Relaxed structures from a DFT study of these cases:
- (benzene)(1,3-cyclohexadiene)ruthenium adsorbed on a full inhibitor layer of acetic acid (bound by AcOH + OH* → C2H3O2* + H2O; 3.4 per nm²) on amorphous SiO2 with 4.1 OH per nm²
- the reaction O-H* + Ru(C6H6)(chd) → O-Ru(C6H6)(chd·H)* (Ru(C6H6)(chd) = (benzene)(1,3-cyclohexadiene)ruthenium) at a full inhibitor layer of acetic acid (bound by AcOH + OH* → C2H3O2* + H2O; 3.4 per nm²) on amorphous SiO2 with 4.1 OH per nm²
- the reaction Ru(C6H6)(chd) → Ru(C6H6)* + chd (Ru(C6H6)(chd) = (benzene)(1,3-cyclohexadiene)ruthenium) at a full inhibitor layer of acetic acid (bound by AcOH + OH* → C2H3O2* + H2O; 3.4 per nm²) on amorphous SiO2 with 4.1 OH per nm²
- the reaction [C2H3O2]* + Ru(C6H6)(chd) → [C2H3O2]Ru(C6H6)* + chd (Ru(C6H6)(chd) = (benzene)(1,3-cyclohexadiene)ruthenium) at a full inhibitor layer of acetic acid (bound by AcOH + OH* → C2H3O2* + H2O; 3.4 per nm²) on amorphous SiO2 with 4.1 OH per nm²
- (benzene)(1,3-cyclohexadiene)ruthenium adsorbed on a full inhibitor layer of acetic acid (bound by AcOH + OH* → C2H3O2* + H2O; 3.4 per nm²), less one molecule per cell, on amorphous SiO2 with 4.1 OH per nm²
- the reaction O-H* + Ru(C6H6)(chd) → O-Ru(C6H6)(chd·H)* (Ru(C6H6)(chd) = (benzene)(1,3-cyclohexadiene)ruthenium) at a full inhibitor layer of acetic acid (bound by AcOH + OH* → C2H3O2* + H2O; 3.4 per nm²), less one molecule per cell, on amorphous SiO2 with 4.1 OH per nm²
- the reaction [C2H3O2]* + Ru(C6H6)(chd) → [C2H3O2]Ru(C6H6)* + chd (Ru(C6H6)(chd) = (benzene)(1,3-cyclohexadiene)ruthenium) at a full inhibitor layer of acetic acid (bound by AcOH + OH* → C2H3O2* + H2O; 3.4 per nm²), less one molecule per cell, on amorphous SiO2 with 4.1 OH per nm²
- the reaction Ru(C6H6)(chd) → Ru(C6H6)* + chd (Ru(C6H6)(chd) = (benzene)(1,3-cyclohexadiene)ruthenium) at a full inhibitor layer of acetic acid (bound by AcOH + OH* → C2H3O2* + H2O; 3.4 per nm²), less one molecule per cell, on amorphous SiO2 with 4.1 OH per nm²

They can include metastable forms and reference structures, such as a clean host or a free molecule. Learned potentials proposed many of the starting structures, and made any amorphous part.

A slab (C20H34O64RuSi29), relaxed in r2SCAN+rVV10 with the first 34 atoms held:
148
Lattice="12.0481 0 0 -0.1842 12.0409 0 0 0 30" pbc="T T F"
H 6.495 8.504 6
H 1.397 2.37 6.221
H 5.891 4.253 6.189
H 11.44 11.547 6.235
O 0.269 11.591 6.618
O 0.771 2.226 6.933
O 8.161 3.645 7.092
H 10.633 4.226 7.212
Si 6.606 3.958 7.436
Si 6.571 8.685 7.449
Si 0.771 0.764 7.654
O 7.192 10.182 7.744
H 2.94 4.14 7.884
Si 9.444 3.98 8.027
O 5.941 2.668 8.148
O 7.549 7.546 8.092
O 5.076 8.57 8.086
O 2.237 0.405 8.21
O 6.488 5.182 8.481
O 9.145 0.083 8.704
O 11.695 0.874 8.784
O 9.067 5.368 8.81
O 3.884 10.753 8.875
O 9.703 2.679 8.951
Si 7.654 6.183 8.968
Si 7.948 10.878 9.001
Si 3.326 0.06 9.346
Si 10.2 1.178 9.301
Si 4.285 9.267 9.312
O 8.806 9.659 9.647
O 2.968 8.441 9.835
O 6.863 11.426 10.101
O 5.329 9.28 10.562
O 2.308 11.819 10.685
Si 3.013 4.287 9.326
O 3.028 5.884 9.453
O 4.47 1.16 9.657
Si 5.358 2.511 9.657
O 4.377 3.739 9.994
O 1.798 3.582 10.134
O 7.305 6.462 10.514
Si 2.858 7.018 10.556
O 6.539 2.62 10.763
O 10.324 1.091 10.904
O 1.396 6.797 11.228
Si 9.179 9.498 11.231
O 11.72 3.26 11.523
Si 1.282 3.297 11.646
O 4.131 7.028 11.576
O 10.627 10.073 11.575
O 9.024 7.97 11.727
Si 7.076 11.483 11.715
O 9.028 3.168 11.756
Si 10.441 2.353 11.932
Si 7.694 7.076 11.945
Si 4.984 8.387 11.92
Si 7.594 2.44 11.975
Si 1.978 0.278 12.13
O 7.907 0.861 12.085
O 8.113 10.331 12.1
O 1.963 1.919 12.211
O 0.294 11.827 12.364
O 6.414 7.915 12.524
O 1.687 4.584 12.596
Si 1.144 6.122 12.678
O 5.817 11.296 12.724
O 4.01 9.22 12.903
Si 11.35 10.68 12.894
O 8.047 5.897 12.984
O 11.663 6.128 13.243
O 2.71 11.564 13.24
O 10.721 1.862 13.417
O 7.018 2.838 13.44
H 5.732 5.348 13.443
O 0.145 9.393 13.437
O 1.879 7.184 13.68
Si 3.335 10.246 13.962
O 10.361 11.36 13.986
H 4.212 5.868 14.225
H 2.949 3.587 14.382
C 5.197 5.438 14.385
Si 1.089 8.463 14.359
Si 5.862 11.369 14.368
Si 8.51 5.626 14.5
Si 10.327 0.852 14.634
O 9.106 4.141 14.652
O 6.147 0.85 14.833
Si 7.329 1.945 14.779
H 5.097 4.428 14.787
Si 11.285 6.417 14.804
O 7.102 10.408 14.848
H 3.209 1.219 14.918
O 8.72 1.159 14.877
O 9.703 6.662 14.933
O 2.254 9.449 14.884
O 4.484 10.776 14.951
C 2.875 3.263 15.411
C 5.94 6.253 15.388
O 0.06 7.705 15.385
O 7.277 5.944 15.527
H 9.247 3.825 15.576
O 11.777 5.059 15.602
C 2.98 1.929 15.702
H 9.204 9.166 15.662
O 11.129 1.108 15.947
O 6.954 2.88 16.089
O 5.457 7.075 16.113
H 7.784 8.21 16.075
H 2.832 5.291 16.209
C 7.471 10.282 16.159
C 8.354 9.1 16.341
C 2.77 4.235 16.449
H 10.875 10.869 16.416
C 11.62 4.641 16.87
C 2.824 1.454 17.042
O 7.087 11.044 17.007
Ru 0.722 1.445 17.141
H 1.497 10.843 17.079
C 7.602 3.301 17.178
O 8.8 3.509 17.194
O 11.929 3.517 17.183
H 3.243 0.485 17.298
H 8.687 9.019 17.37
H 11.55 9.569 17.37
C 11.353 10.649 17.371
H 10.104 6.012 17.494
C 0.638 11.361 17.5
C 2.614 3.821 17.736
C 11.071 5.639 17.838
H 11.75 6.494 17.895
H 5.911 4.229 18.042
C 2.5 2.427 18.058
H 9.996 0.993 18.164
C 6.685 3.514 18.332
H 9.406 10.644 18.345
H 2.565 4.547 18.541
C 10.423 10.983 18.543
H 6.176 2.576 18.56
C 1.044 0.113 18.664
H 10.956 5.179 18.814
C 10.578 0.427 18.897
C 11.986 0.966 19.002
H 2.598 2.159 19.105
H 2.007 0.177 19.158
H 7.235 3.875 19.195
H 10.784 10.439 19.424
H 0.116 1.736 19.751
H 10.074 0.559 19.862

A slab (C14H26O64RuSi29), relaxed in r2SCAN+rVV10 with the first 34 atoms held:
134
Lattice="12.0481 0 0 -0.1842 12.0409 0 0 0 30" pbc="T T F"
H 6.495 8.504 6
H 1.397 2.37 6.221
H 5.891 4.253 6.189
H 11.44 11.547 6.235
O 0.269 11.591 6.618
O 0.771 2.226 6.933
O 8.161 3.645 7.092
H 10.633 4.226 7.212
Si 6.606 3.958 7.436
Si 6.571 8.685 7.449
Si 0.771 0.764 7.654
O 7.192 10.182 7.744
H 2.94 4.14 7.884
Si 9.444 3.98 8.027
O 5.941 2.668 8.148
O 7.549 7.546 8.092
O 5.076 8.57 8.086
O 2.237 0.405 8.21
O 6.488 5.182 8.481
O 9.145 0.083 8.704
O 11.695 0.874 8.784
O 9.067 5.368 8.81
O 3.884 10.753 8.875
O 9.703 2.679 8.951
Si 7.654 6.183 8.968
Si 7.948 10.878 9.001
Si 3.326 0.06 9.346
Si 10.2 1.178 9.301
Si 4.285 9.267 9.312
O 8.806 9.659 9.647
O 2.968 8.441 9.835
O 6.863 11.426 10.101
O 5.329 9.28 10.562
O 2.308 11.819 10.685
Si 3 4.299 9.329
O 3.014 5.894 9.472
O 4.472 1.163 9.663
Si 5.351 2.522 9.653
O 4.366 3.744 9.989
O 1.79 3.586 10.14
O 7.33 6.457 10.526
Si 2.849 7.024 10.584
O 6.547 2.669 10.742
O 10.338 1.094 10.906
Si 9.206 9.498 11.219
O 1.414 6.771 11.299
O 10.689 10.036 11.493
O 11.75 3.261 11.587
O 4.134 7.048 11.592
O 9.056 3.179 11.743
Si 1.32 3.309 11.67
O 9.022 7.984 11.741
Si 7.098 11.491 11.708
Si 10.459 2.356 11.931
Si 7.601 2.485 11.948
Si 4.986 8.407 11.925
Si 7.69 7.088 11.964
Si 2.021 0.289 12.14
O 7.872 0.899 12.063
O 8.198 10.398 12.091
O 1.99 1.921 12.214
O 0.342 11.816 12.383
O 6.421 7.956 12.517
O 1.759 4.567 12.625
O 5.85 11.241 12.709
Si 1.228 6.104 12.78
Si 11.411 10.621 12.816
O 4.028 9.247 12.924
O 8.005 5.947 13.055
O 2.784 11.616 13.255
O 10.707 1.807 13.418
O 7.056 2.918 13.418
O 11.768 6.073 13.404
O 0.212 9.356 13.362
O 1.971 7.241 13.69
O 10.369 11.26 13.894
H 5.606 4.908 13.983
Si 3.368 10.284 13.976
H 5.175 6.573 14.328
Si 1.146 8.484 14.35
Si 5.916 11.382 14.349
Si 10.201 0.701 14.484
Si 8.567 5.706 14.547
O 9.208 4.227 14.608
O 6.047 0.916 14.664
O 8.637 1.054 14.737
Si 7.288 1.933 14.7
C 5.216 5.57 14.758
Si 11.312 6.498 14.917
O 9.73 6.792 14.915
O 2.263 9.522 14.889
O 7.122 10.479 14.924
O 4.539 10.765 14.997
H 4.22 5.257 15.061
O 0.121 7.795 15.414
H 9.438 3.869 15.486
O 1.667 5.051 15.539
O 7.425 5.934 15.693
O 10.969 0.839 15.903
C 6.126 5.594 15.941
O 11.537 5.262 16.007
O 7.137 2.797 16.092
C 0.704 4.685 16.171
H 8.391 8.666 16.404
C 7.097 10.377 16.374
H 10.515 1.424 16.523
H 9.227 10.224 16.458
H 0.468 2.644 16.592
C 8.348 9.675 16.814
O 9.162 2.902 17.044
H 3.815 7.459 17.012
O 6.724 11.515 16.954
C 0.694 3.559 17.147
O 5.788 5.39 17.076
C 7.954 2.792 17.16
Ru 5.24 10.128 17.22
H 2.294 9.403 17.306
H 1.683 3.452 17.587
C 4.093 8.268 17.676
H 11.974 3.693 17.905
C 3.216 9.371 17.868
H 8.385 9.625 17.9
H 6.044 7.448 18.151
C 5.355 8.268 18.31
H 6.707 1.697 18.43
C 7.219 2.663 18.441
H 6.46 3.447 18.486
C 3.524 10.441 18.733
H 2.836 11.266 18.858
C 5.725 9.385 19.116
H 7.902 2.729 19.283
C 4.82 10.479 19.293
H 6.713 9.435 19.557
H 5.146 11.344 19.858

A slab (C8H20O64Si29), relaxed in r2SCAN+rVV10 with the first 34 atoms held:
121
Lattice="12.0481 0 0 -0.1842 12.0409 0 0 0 27.5" pbc="T T F"
H 6.495 8.504 6
H 1.397 2.37 6.221
H 5.891 4.253 6.189
H 11.44 11.547 6.235
O 0.269 11.591 6.618
O 0.771 2.226 6.933
O 8.161 3.645 7.092
H 10.633 4.226 7.212
Si 6.606 3.958 7.436
Si 6.571 8.685 7.449
Si 0.771 0.764 7.654
O 7.192 10.182 7.743
H 2.94 4.14 7.884
Si 9.444 3.98 8.027
O 5.941 2.668 8.148
O 7.549 7.546 8.092
O 5.076 8.57 8.086
O 2.237 0.405 8.21
O 6.488 5.182 8.481
O 9.145 0.083 8.704
O 11.695 0.874 8.784
O 9.067 5.368 8.81
O 3.884 10.753 8.875
O 9.703 2.679 8.951
Si 7.654 6.183 8.968
Si 7.948 10.878 9
Si 3.326 0.06 9.347
Si 10.2 1.178 9.301
Si 4.285 9.267 9.312
O 8.806 9.659 9.647
O 2.968 8.441 9.835
O 6.863 11.426 10.101
O 5.329 9.28 10.562
O 2.308 11.819 10.685
Si 2.999 4.298 9.332
O 2.975 5.892 9.491
O 4.467 1.168 9.66
Si 5.353 2.523 9.66
O 4.376 3.756 9.982
O 1.798 3.578 10.148
O 7.31 6.46 10.521
Si 2.838 7.032 10.596
O 6.522 2.643 10.788
O 10.339 1.101 10.899
Si 9.208 9.478 11.213
O 1.408 6.815 11.34
O 10.695 10.002 11.48
O 11.737 3.295 11.554
O 4.132 7.042 11.593
O 9.039 3.188 11.72
Si 1.305 3.315 11.674
O 9.014 7.966 11.735
Si 7.115 11.481 11.712
Si 10.452 2.381 11.901
Si 4.975 8.408 11.922
Si 7.609 2.459 11.971
Si 7.672 7.084 11.96
Si 2.002 0.294 12.133
O 7.911 0.878 12.069
O 8.201 10.373 12.09
O 1.966 1.924 12.217
O 0.318 11.823 12.344
O 6.41 7.959 12.523
O 1.75 4.575 12.631
O 5.89 11.244 12.749
Si 1.207 6.104 12.794
Si 11.43 10.601 12.79
O 3.994 9.252 12.889
O 7.978 5.934 13.043
O 0.285 9.353 13.293
O 2.75 11.62 13.253
O 10.704 1.815 13.367
O 11.761 6.05 13.447
O 7.123 2.84 13.478
O 1.955 7.174 13.784
O 10.377 11.224 13.872
H 5.662 4.817 14.025
Si 3.361 10.293 13.963
H 5.099 6.448 14.356
Si 1.155 8.496 14.356
Si 5.919 11.349 14.39
Si 10.339 0.701 14.466
Si 8.568 5.713 14.528
O 9.264 4.266 14.598
O 6.192 0.847 14.81
O 8.779 1.018 14.842
Si 7.418 1.887 14.775
C 5.236 5.458 14.797
Si 11.284 6.543 14.933
O 9.703 6.837 14.872
O 2.28 9.514 14.894
O 7.173 10.428 14.934
O 4.54 10.754 14.951
H 4.274 5.072 15.123
O 0.139 3.476 15.431
O 0.056 7.879 15.381
H 9.406 3.882 15.496
O 11.306 0.857 15.741
O 7.438 5.941 15.686
H 11.73 1.735 15.787
H 9.484 9.645 15.756
C 6.153 5.57 15.973
O 7.243 2.787 16.136
O 11.605 5.509 16.174
C 7.6 10.507 16.233
C -0.037 4.239 16.352
H 8.32 8.529 16.436
C 8.704 9.548 16.512
O 9.23 3.259 17.046
O 7.105 11.274 17.018
O 5.835 5.41 17.117
C 8.064 2.951 17.192
H 9.103 9.721 17.507
C 0.186 3.924 17.793
H 0.343 2.858 17.925
H 1.069 4.471 18.133
H 11.385 4.263 18.383
H 7 1.722 18.524
C 7.383 2.745 18.493
H 6.53 3.423 18.543
H 8.07 2.925 19.313

A slab (C14H26O64RuSi29), relaxed in r2SCAN+rVV10 with the first 34 atoms held:
134
Lattice="12.0481 0 0 -0.1842 12.0409 0 0 0 30" pbc="T T F"
H 6.495 8.504 6
H 1.397 2.37 6.221
H 5.891 4.253 6.189
H 11.44 11.547 6.235
O 0.269 11.591 6.618
O 0.771 2.226 6.933
O 8.161 3.645 7.092
H 10.633 4.226 7.212
Si 6.606 3.958 7.436
Si 6.571 8.685 7.449
Si 0.771 0.764 7.654
O 7.192 10.182 7.744
H 2.94 4.14 7.884
Si 9.444 3.98 8.027
O 5.941 2.668 8.148
O 7.549 7.546 8.092
O 5.076 8.57 8.086
O 2.237 0.405 8.21
O 6.488 5.182 8.481
O 9.145 0.083 8.704
O 11.695 0.874 8.784
O 9.067 5.368 8.81
O 3.884 10.753 8.875
O 9.703 2.679 8.951
Si 7.654 6.183 8.968
Si 7.948 10.878 9.001
Si 3.326 0.06 9.346
Si 10.2 1.178 9.301
Si 4.285 9.267 9.312
O 8.806 9.659 9.647
O 2.968 8.441 9.835
O 6.863 11.426 10.101
O 5.329 9.28 10.562
O 2.308 11.819 10.685
Si 3.005 4.301 9.333
O 2.975 5.895 9.489
O 4.463 1.17 9.661
Si 5.358 2.52 9.662
O 4.378 3.755 9.982
O 1.802 3.593 10.159
O 7.318 6.442 10.528
Si 2.836 7.032 10.596
O 6.526 2.628 10.786
O 10.351 1.102 10.9
Si 9.214 9.48 11.212
O 1.403 6.814 11.34
O 10.696 10.018 11.493
O 11.737 3.293 11.559
O 4.127 7.04 11.593
O 9.038 3.198 11.704
Si 1.302 3.325 11.678
O 9.02 7.964 11.717
Si 7.127 11.485 11.708
Si 10.442 2.386 11.897
Si 4.977 8.403 11.917
Si 7.61 2.458 11.981
Si 7.679 7.083 11.96
Si 2.006 0.304 12.131
O 7.932 0.876 12.057
O 8.202 10.367 12.089
O 1.976 1.938 12.226
O 0.324 11.839 12.366
O 6.412 7.961 12.513
O 1.727 4.586 12.652
O 5.899 11.235 12.739
Si 1.194 6.125 12.802
Si 11.404 10.637 12.809
O 3.989 9.254 12.874
O 7.997 5.979 13.092
O 0.25 9.389 13.343
O 2.773 11.644 13.251
O 10.662 1.863 13.386
O 7.143 2.847 13.471
O 11.755 6.084 13.474
O 1.953 7.206 13.773
Si 3.381 10.306 13.945
O 10.338 11.279 13.863
Si 1.16 8.527 14.364
Si 5.949 11.342 14.376
Si 10.271 0.748 14.486
Si 8.399 6.103 14.657
O 6.184 0.831 14.8
H 2.759 3.782 14.803
O 9.721 7.042 14.806
O 8.733 1.079 14.886
H 3.788 1.532 14.926
Si 7.347 1.961 14.852
Si 11.263 6.625 14.941
O 2.299 9.539 14.887
O 7.229 10.451 14.922
O 4.565 10.738 14.937
O 8.746 4.752 15.409
O 7.216 7.071 15.378
O 0.11 7.897 15.428
O -0.024 3.508 15.519
O 5.927 5.302 15.514
H 4.432 7.757 15.507
O 11.264 0.883 15.749
C 3.152 3.411 15.741
H 8.048 4.071 15.717
H 11.672 1.772 15.79
C 3.722 2.152 15.808
C 6.088 6.503 15.757
H 9.542 9.953 15.821
O 7.158 2.922 16.101
O 11.464 5.567 16.176
C 11.496 4.233 16.332
C 5.068 7.413 16.329
C 7.521 10.501 16.255
C 8.794 9.809 16.599
Ru 5.257 3.693 16.744
H 8.592 8.737 16.654
H 2.779 5.275 16.81
H 5.528 8.28 16.797
C 3.172 4.268 16.89
H 4.936 0.821 17.042
C 4.37 1.744 17.021
H 4.453 6.872 17.042
O 6.781 11.045 17.038
C 10.88 3.799 17.618
H 9.846 4.144 17.636
H 9.148 10.156 17.565
H 10.922 2.719 17.724
C 3.627 3.788 18.141
C 6.491 4.566 18.104
O 6.691 5.765 18.142
C 4.233 2.499 18.21
H 11.402 4.285 18.444
H 7.498 2.724 18.589
H 3.592 4.43 19.012
H 4.657 2.132 19.133
C 7.192 3.647 19.081
H 8.042 4.158 19.538
H 6.484 3.384 19.873
